Relaxed structures: amorphous Si72La28 oxynitride with 15% N

A learned potential made each cell by melting and quenching, and DFT then relaxed it at 0 K.

A cell of the glass, with its volume free (La10N10O54Si27), relaxed in r2SCAN+rVV10:
101
Lattice="11.1003 0 0 0 11.1003 0 0 0 11.1003" pbc="T T T"
O 6.212 8.81 0.279
O 10.272 2.404 0.402
N 9.911 5.071 0.498
Si 7.62 7.979 0.517
O 3.722 9.599 0.737
Si 2.989 1.415 0.898
Si 9.134 3.578 0.918
O 1.163 8.872 0.974
O 2.331 2.891 1.117
Si 11.037 6.191 1.127
O 8.784 9.008 1.06
O 1.291 5.272 1.228
Si 4.915 8.58 1.259
O 4.439 7.083 1.384
O 1.947 0.276 1.49
O 10.152 0.221 1.561
Si 2.35 9.748 1.569
O 7.306 6.934 1.72
O 4.352 1.283 1.855
Si 8.969 10.295 1.99
O 5.637 4.395 2.069
Si 1.864 4.08 2.196
O 7.458 10.893 2.258
N 8.96 3.714 2.596
O 10.677 6.808 2.569
O 5.337 9.278 2.69
O 0.609 3.282 2.959
O 2.475 9.386 3.129
Si 4.592 4.273 3.272
N 2.98 4.663 3.25
La 7.572 5.559 3.439
Si 6.417 10.239 3.364
Si 4.417 1.244 3.543
O 9.574 9.946 3.505
Si 10.245 3.72 3.643
La 0.475 0.639 3.697
O 5.74 0.439 4.005
O 4.688 2.777 4.018
Si 10.57 6.781 4.204
N 3.071 0.633 4.315
O 5.234 5.317 4.418
O 7.211 9.389 4.464
Si 2.748 10.075 4.641
O 10.02 2.44 4.666
N 10.463 5.088 4.657
N 9.105 7.456 4.713
Si 8.791 9.084 4.708
O 0.836 7.362 4.856
La 3.067 6.61 5.099
O 1.201 10.149 5.207
O 3.658 9.042 5.465
O 0.934 1.678 5.93
O 7.292 5.04 5.875
O 1.749 4.815 6.058
Si 5.693 5.19 6.075
O 9.222 9.857 6.086
Si 10.602 2.307 6.2
La 3.059 2.682 6.235
Si 0.167 5.079 6.232
O 5.293 6.686 6.548
O 4.726 4.086 6.657
O 9.546 1.358 6.887
O 10.689 3.71 7.031
La 0.594 8.702 7.011
O 10.717 6.317 7.097
La 8.263 6.519 7.436
O 2.495 7.353 7.436
O 7.217 8.682 7.42
Si 8.543 9.576 7.601
La 4.817 8.657 7.76
O 4.311 1.646 8.182
O 3.127 10.321 8.174
O 9.698 8.667 8.262
O 8.187 10.967 8.335
Si 8.987 1.263 8.391
O 7.988 2.521 8.628
O 2.404 3.228 8.658
O 6.777 4.931 8.769
Si 3.972 0.222 9.065
Si 2.423 7.072 9.069
O 9.285 4.975 9.187
O 10.309 1.342 9.346
Si 3.705 2.645 9.389
Si 7.858 3.96 9.428
O 1.655 5.75 9.523
O 3.97 7.22 9.544
O 1.414 8.415 9.459
O 5.414 10.763 9.496
La 0.482 3.889 9.697
O 4.758 3.465 10.246
N 7.919 7.037 10.255
N 3.323 1.22 10.37
Si 9.348 6.215 10.434
O 10.818 10.306 10.478
Si 0.33 8.795 10.655
O 8.421 0.527 10.896
N 10.657 7.268 10.916
Si 10.039 0.707 10.956
La 6.379 1.266 11.004
La 5.536 5.599 10.989
N 7.715 3.543 11.061

A cell of the glass, with its volume free (La11N9O55Si26), relaxed in r2SCAN+rVV10:
101
Lattice="11.1773 0 0 0 11.1773 0 0 0 11.1773" pbc="T T T"
Si 1.295 3.092 0.072
O 7.137 5.19 0.131
O 5.731 7.596 0.051
O 8.771 7.987 0.098
Si 5.803 6.04 0.386
O 5.557 10.483 0.356
O 10.594 0.774 0.49
O 0.179 6.377 0.467
Si 7.57 1.617 0.594
O 10.958 3.411 0.634
Si 3.938 10.272 0.575
O 3.489 0.645 0.724
La 9.226 5.292 0.8
O 7.959 11.147 0.889
O 4.333 3.198 0.986
O 8.75 2.538 1.193
O 1.412 8.412 1.258
Si 10.346 2.056 1.495
O 1.927 2.517 1.472
Si 6.464 10.974 1.635
Si 3.443 1.981 1.654
O 6.366 1.463 1.811
Si 0.669 7.017 1.861
O 5.451 5.724 2.015
N 3.791 9.372 2.026
La 8.767 8.993 2.136
Si 2.123 9.404 2.374
O 1.852 6.128 2.527
O 1.475 10.835 2.51
O 7.788 6.957 2.668
N 6.479 9.894 2.859
O 9.631 4.499 2.998
N 10.687 7.565 3.019
N 10.744 1.909 3.088
O 3.797 1.812 3.216
Si 6.312 6.481 3.216
Si 5.006 9.184 3.304
O 1.852 8.669 3.833
Si 9.887 3.104 3.878
La 5.915 3.081 3.985
N 5.259 7.613 3.956
La 1.9 0.787 4.433
O 6.716 5.457 4.439
La 3 6.324 4.374
Si 0.321 8.291 4.355
N 8.383 2.735 4.538
O 4.182 9.962 4.508
La 9.421 6 4.72
O 10.722 9.72 4.732
O 10.863 3.839 5.086
O 4.077 4.342 5.138
O 8.526 11.173 5.17
O 8.498 8.49 5.301
Si 8.032 1.507 5.6
N 0.549 7.21 5.63
Si 9.329 9.851 5.632
O 6.413 1.645 5.791
Si 3.856 9.58 6.068
O 2.994 8.123 6.238
O 0.911 1.766 6.323
La 6.578 7.487 6.293
Si 0.509 3.309 6.408
O 2.87 10.783 6.443
O 1.86 4.242 6.516
Si 3.473 3.877 6.586
O 8.462 5.921 6.847
O 5.261 9.269 6.817
O 3.787 2.351 6.898
Si 1.491 7.755 6.947
O 8.639 1.714 7.133
O 9.715 10.051 7.195
O 1.006 9.207 7.56
O 10.653 3.551 7.651
O 4.168 4.856 7.703
Si 9.382 2.701 8.175
O 1.652 6.808 8.233
La 5.961 2.065 8.289
Si 8.093 5.404 8.313
Si 10.825 9.654 8.294
O 6.479 5.693 8.366
La 2.732 0.822 8.502
O 8.239 3.807 8.559
O 4.943 0.185 8.694
O 4.423 7.309 8.653
O 7.702 8.319 8.692
Si 4.898 5.796 8.804
O 10.314 8.451 9.229
O 0.099 10.892 9.236
O 8.996 6.159 9.44
La 5.629 9.23 9.382
O 9.704 1.802 9.456
O 4.043 2.743 9.566
Si 8.88 7.811 9.677
N 1.201 1.999 9.997
Si 11.009 1.073 10.106
O 7.009 1.908 10.348
La 2.325 7.12 10.304
N 4.619 5.327 10.435
O 3.306 9.534 10.463
Si 3.876 3.824 10.715
O 2.275 4.348 10.833

A cell of the glass, with its volume free (La10N10O54Si27), relaxed in r2SCAN+rVV10:
101
Lattice="11.2487 0 0 0 11.2487 0 0 0 11.2487" pbc="T T T"
O 5.613 8.303 0.287
La 9.451 0.202 0.368
La 8.581 4.783 0.402
O 8.238 9.575 0.503
O 2.435 9.967 0.501
O 0.32 2.044 0.632
O 3.803 6.415 0.553
O 10.198 6.74 0.723
Si 9.377 8.32 0.668
Si 5.346 6.805 0.766
N 1.399 6.057 1.192
La 5.436 1.881 1.25
N 3.408 3.818 1.469
O 10.514 9.189 1.548
Si 2.893 5.436 1.567
O 8.104 7.473 1.587
O 7.369 0.561 1.821
O 2.964 1.2 1.758
N 10.428 4.371 1.813
O 4.588 10.622 1.759
Si 11.15 5.907 1.855
Si 2.942 10.745 1.852
Si 10.994 2.823 2.013
La 6.618 9.598 2.122
O 9.756 1.793 2.251
Si 2.685 2.685 2.455
N 5.784 6.662 2.454
Si 7.454 6.653 2.847
O 8.077 5.194 2.94
N 1.063 2.746 3.048
O 3.244 6.031 3.103
O 2.133 10.227 3.129
O 10.928 6.705 3.271
O 5.945 2.398 3.547
Si 4.704 6.182 3.74
La 0.182 9.198 3.715
La 8.302 1.134 3.87
O 8.295 9.938 3.955
N 3.261 2.846 4.136
O 7.714 7.453 4.251
Si 4.897 3.184 4.519
O 5.183 4.812 4.477
Si 1.625 3.015 4.626
La 9.648 5.496 4.779
O 4.743 7.454 4.786
O 10.723 11.228 4.911
O 9.355 3.161 5.148
Si 8.405 8.767 5.1
O 1.056 4.463 5.225
O 9.908 8.189 5.422
O 1.089 2.005 5.732
Si 0.08 0.806 6.143
O 5.198 2.651 6.051
O 7.664 1.601 6.206
Si 4.323 7.715 6.323
O 5.787 11.205 6.288
O 2.767 8.227 6.417
Si 8.995 2.522 6.587
N 7.793 9.177 6.6
Si 6.104 1.506 6.71
O 0.928 6.512 6.727
Si 1.093 4.891 6.801
O 8.458 6.025 6.818
O 10.129 1.476 7.052
O 4.545 6.276 7.07
O 5.155 8.82 7.139
Si 6.389 9.885 7.104
O 1.027 11.247 7.183
O 10.995 4.367 7.552
N 2.498 4.46 7.605
Si 1.744 7.676 7.564
O 8.446 3.495 7.718
La 9.573 7.979 8.032
Si 8.124 5.053 8.07
Si 3.612 5.62 8.214
O 6.111 1.692 8.309
O 2.905 1.802 8.283
O 0.651 8.553 8.295
Si 1.868 0.493 8.48
O 6.605 5.035 8.616
O 2.797 7.008 8.722
O 6.507 10.378 8.682
Si 2.943 3.336 8.838
O 2.724 10.508 8.969
Si 10.662 4.885 9.124
N 4.238 4.433 9.319
N 9.128 5.564 9.331
Si 6.691 0.629 9.413
O 0.706 1.067 9.543
O 0.515 5.943 9.518
O 8.177 0.888 9.911
O 10.604 3.461 9.992
Si 5.828 4.539 9.956
O 1.951 3.309 10.12
O 9.916 8.492 10.318
La 4.334 9.832 10.316
Si 0.609 2.471 10.36
O 5.567 0.525 10.578
O 6.494 3.353 10.835
La 1.016 7.79 10.805
O 6.184 5.794 11.029

A cell of the glass, with its volume free (La10N10O54Si27), relaxed in r2SCAN+rVV10:
101
Lattice="11.4729 0 0 0 11.4729 0 0 0 11.4729" pbc="T T T"
Si 9.484 6.495 0.013
N 11.15 0.137 0.108
O 10.247 5.114 0.236
N 8.996 10.055 0.966
Si 7.253 9.805 1.196
O 1.331 1.92 1.339
O 2.021 10.54 1.313
O 9.572 7.38 1.358
O 6.482 5.229 1.453
Si 0.392 10.789 1.458
O 1.417 5.84 1.709
O 11.378 9.239 1.676
La 0.095 3.989 1.757
Si 9.803 8.873 1.928
N 6.769 11.242 1.911
O 4.087 6.164 1.996
O 7.036 8.515 2.121
O 4.325 10.022 2.184
O 2.545 8.151 2.304
La 8.822 0.956 2.454
Si 2.585 6.528 2.505
O 9.563 3.119 2.598
Si 5.334 5.36 2.616
Si 2.778 9.716 2.571
O 11.438 0.104 2.803
Si 5.397 11.109 2.809
O 4.575 1.076 2.878
N 5.021 3.9 3.367
O 9.485 9.08 3.489
La 7.969 4.246 3.582
La 2.106 1.354 3.665
O 6.89 2.069 3.826
Si 5.265 2.305 3.801
O 1.608 3.579 3.797
O 6.046 6.119 3.924
O 2.223 10.327 3.929
O 2.533 6.078 4.109
La 7.391 8.068 4.298
O 5.644 10.573 4.343
O 9.322 0.384 4.562
O 9.037 6.384 4.6
Si 1.559 4.893 4.708
O 11.469 5.298 4.729
La 11.311 10.107 4.73
N 4.248 2.209 5.193
Si 10.034 5.513 5.539
O 0.328 8.083 5.549
O 0.747 0.825 5.583
N 9.154 4.098 5.731
La 4.803 4.6 5.773
Si 5.926 10.404 5.944
Si 8.739 0.337 6.044
O 7.529 10.782 6.122
O 2.299 4.616 6.179
N 5.964 8.757 6.317
O 8.243 1.717 6.734
Si 4.487 1.659 6.766
N 4.9 11.432 6.895
O 10.122 11.356 6.874
Si 11.393 0.967 6.95
Si 9.201 3.025 6.977
O 10.592 6.149 6.971
Si 0.259 7.377 6.957
O 10.749 2.437 7.257
O 5.478 2.83 7.373
O 1.686 6.768 7.468
Si 2.258 5.276 7.74
O 3.146 1.763 7.783
Si 6.061 8.466 7.963
O 3.876 5.341 8.065
O 11.25 8.408 8.089
O 0.821 0.496 8.203
O 5.933 6.89 8.343
O 8.754 3.586 8.433
Si 4.719 10.903 8.535
O 1.369 4.448 8.738
O 4.748 9.242 8.687
O 7.29 9.31 8.718
Si 2.255 0.894 8.828
O 3.168 11.034 9.112
Si 4.918 5.956 9.296
La 6.788 2.548 9.415
N 5.893 0.155 9.478
La 10.699 4.444 9.459
Si 11.199 8.403 9.698
Si 7.064 10.492 9.861
O 10.229 9.634 10.007
N 5.764 4.77 10.102
O 3.99 6.921 10.192
O 10.331 7.081 10.186
O 8.44 11.411 10.243
O 1.932 1.461 10.295
O 1.171 8.514 10.359
La 3.294 8.854 10.792
O 11.213 2.796 10.95
O 7.97 6.169 11.032
Si 9.735 10.74 11.026
O 6.629 9.597 11.172
O 7.638 3.459 11.349
Si 6.913 4.913 11.334
Si 0.693 1.579 11.353

A cell of the glass, with its volume free (La11N9O55Si26), relaxed in r2SCAN+rVV10:
101
Lattice="11.1774 0 0 0 11.1774 0 0 0 11.1774" pbc="T T T"
O 5.69 9.608 0.011
O 6.516 6.234 0.117
O 1.635 7.87 0.162
O 8.167 10.471 0.34
O 1.004 3.509 0.467
Si 7.134 9.18 0.465
La 9.686 3.605 0.573
O 5.968 3.622 0.716
Si 2.782 6.916 0.793
O 7.841 1.781 1.105
O 4.052 7.807 1.437
Si 8.562 0.349 1.553
O 5.188 1.263 1.612
O 3.055 10.277 1.643
O 10.135 0.364 1.714
Si 6.371 2.309 1.72
O 7.273 8.535 1.998
La 6.074 5.809 2.181
O 2.134 6.344 2.245
La 2.405 3.69 2.436
O 8.352 4.931 2.362
Si 3.877 9.143 2.421
O 0.524 8.427 2.746
La 0.866 10.676 2.685
O 9.612 2.787 2.836
O 7.659 10.983 2.809
O 5.272 9.68 3.051
O 4.458 4.211 3.234
Si 6.879 9.625 3.183
N 6.739 2.981 3.279
Si 8.356 3.667 3.437
Si 1.655 7.51 3.368
O 2.081 1.578 3.743
N 3.013 8.536 3.803
O 1.094 4.225 4.198
Si 5.314 3.259 4.288
O 7.112 6.324 4.384
La 9.581 6.432 4.588
O 1.156 6.694 4.662
O 7.276 9.161 4.673
O 4.646 6.673 4.758
La 10.709 2.344 4.925
O 8.881 4.102 4.891
O 0.085 10.978 4.884
O 10.007 8.583 5.025
N 4.511 2.089 5.134
O 8.749 1.224 5.209
Si 2.94 1.548 5.158
Si 3.911 8.074 5.194
Si 5.945 5.892 5.384
O 5.815 4.279 5.517
Si 1.331 5.241 5.473
Si 10.684 9.78 5.807
O 2.93 0.077 5.91
O 5 9.102 5.853
Si 6.549 9.47 6.098
O 1.905 2.419 6.206
O 11.135 5.228 6.33
O 2.644 5.066 6.355
O 2.915 7.724 6.4
O 6.853 11.01 6.489
Si 8.411 0.503 6.563
O 8.81 6.569 6.777
O 0.662 9.195 6.832
O 9.517 10.441 6.846
O 6.06 6.365 6.939
O 10.82 2.441 7.442
O 7.211 8.623 7.357
Si 7.458 7 7.487
Si 1.971 8.481 7.48
Si 2.971 11.169 7.54
La 5.885 2.177 7.608
Si 1.289 2.34 7.726
N 8.256 1.454 7.94
O 2.971 9.642 8.063
N 1.553 0.706 8.177
O 4.266 0.686 8.202
La 3.316 5.541 8.484
La 10.341 5.723 8.515
Si 9.669 2.057 8.657
N 1.704 7.387 8.715
N 1.781 3.442 8.927
O 7.677 6.379 8.944
O 5.123 4.121 9.169
La 9.344 9.814 9.29
O 9.473 3.501 9.391
N 10.406 7.87 9.598
Si 0.79 0.354 9.664
N 10.39 0.903 9.686
Si 0.82 8.205 9.945
O 5.745 1.824 10.038
O 0.844 9.931 10.018
Si 1.968 2.856 10.498
Si 5.12 3.236 10.514
Si 7.875 6.557 10.55
O 7.942 8.208 10.642
O 1.782 1.177 10.749
La 4.273 0.177 10.927
O 9.175 5.709 10.926
O 3.548 2.949 11.06
O 3.285 5.726 11.061

A cell of the glass, with its volume free (La10N10O54Si27), relaxed in r2SCAN+rVV10:
101
Lattice="11.0676 0 0 0 11.0676 0 0 0 11.0676" pbc="T T T"
O 4.404 9.179 0.096
La 4.817 6.607 0.219
O 8.468 8.615 0.299
O 5.952 1.139 0.658
O 10.862 0.326 0.888
La 10.179 2.765 0.851
O 6.784 5.969 1.04
La 2.433 10.282 1.038
O 9.411 5.764 1.099
Si 2.609 2.867 1.304
O 3.253 4.308 1.684
O 3.638 1.627 1.79
O 1.141 2.682 1.87
Si 8.312 8.866 1.932
Si 5.289 1.605 2.043
Si 8.04 5.926 1.999
O 5.824 3.134 2.12
N 3.597 6.842 2.165
O 6.888 9.586 2.199
Si 10.382 11.026 2.378
O 1.059 5.74 2.546
Si 2.624 5.524 2.586
N 9.678 9.552 2.581
O 8.314 7.375 2.721
O 9.48 1.279 2.948
O 4.387 9.444 2.951
O 0.809 0.084 3.092
N 8.044 4.569 3.055
Si 6.438 3.98 3.333
Si 3.525 8.076 3.318
O 1.983 8.591 3.26
N 5.676 0.681 3.44
Si 5.88 10.01 3.436
La 10.98 7.529 3.455
O 5.539 5.287 3.555
O 2.977 5.069 4.238
Si 1 0.613 4.616
Si 9.15 1.473 4.595
O 6.39 3.023 4.627
Si 8.908 4.647 4.553
O 10.284 5.457 4.57
Si 4.438 5.697 4.669
N 4.307 7.378 4.724
O 1.719 2.01 4.875
O 9.398 3.102 4.915
N 6.384 9.357 4.909
Si 6.194 1.41 4.976
N 10.457 0.624 5.308
N 7.771 0.863 5.281
O 1.74 10.424 5.364
O 10.472 8.798 5.55
O 7.841 5.242 5.6
La 0.827 3.936 5.753
Si 5.386 8.286 5.755
O 5.073 5.041 6.046
O 5.152 1.373 6.238
Si 0.726 9.404 6.267
La 8.373 9.758 6.325
O 1.72 8.104 6.399
O 6.436 7.188 6.55
Si 6.587 5.55 6.581
N 4.362 8.993 6.864
Si 10.655 0.801 7.03
O 11.033 2.368 7.189
Si 3.094 8.042 7.297
La 3.252 0.009 7.457
O 10.238 4.996 7.469
O 3.386 6.484 7.624
N 0.457 10.493 7.573
O 9.228 0.674 7.847
O 6.835 4.574 7.84
La 5.028 2.997 8.139
O 2.658 2.18 8.309
La 8.857 3.041 8.333
O 1.58 4.865 8.339
Si 0.112 5.618 8.583
O 0.368 7.238 8.686
O 2.538 8.742 8.712
O 8.669 9.03 8.714
Si 2.932 5.598 8.906
O 4.752 10.742 9.058
O 6.702 1.973 9.261
O 4.19 4.822 9.469
Si 1.789 1.905 9.689
O 8.391 6.616 9.738
Si 1.499 7.921 9.668
O 6.257 8.205 9.732
O 0.172 2.187 9.835
Si 7.923 8.184 9.856
La 10.277 10.584 9.859
Si 5.463 9.706 10.039
O 1.977 0.329 10.095
O 10.709 5.255 10.093
O 2.438 6.617 10.125
O 6.903 10.471 10.295
O 8.554 4.006 10.427
Si 7.056 1.009 10.526
Si 9.158 5.481 10.58
O 8.628 1.242 10.819
O 2.619 2.833 10.754
O 0.934 8.821 10.847
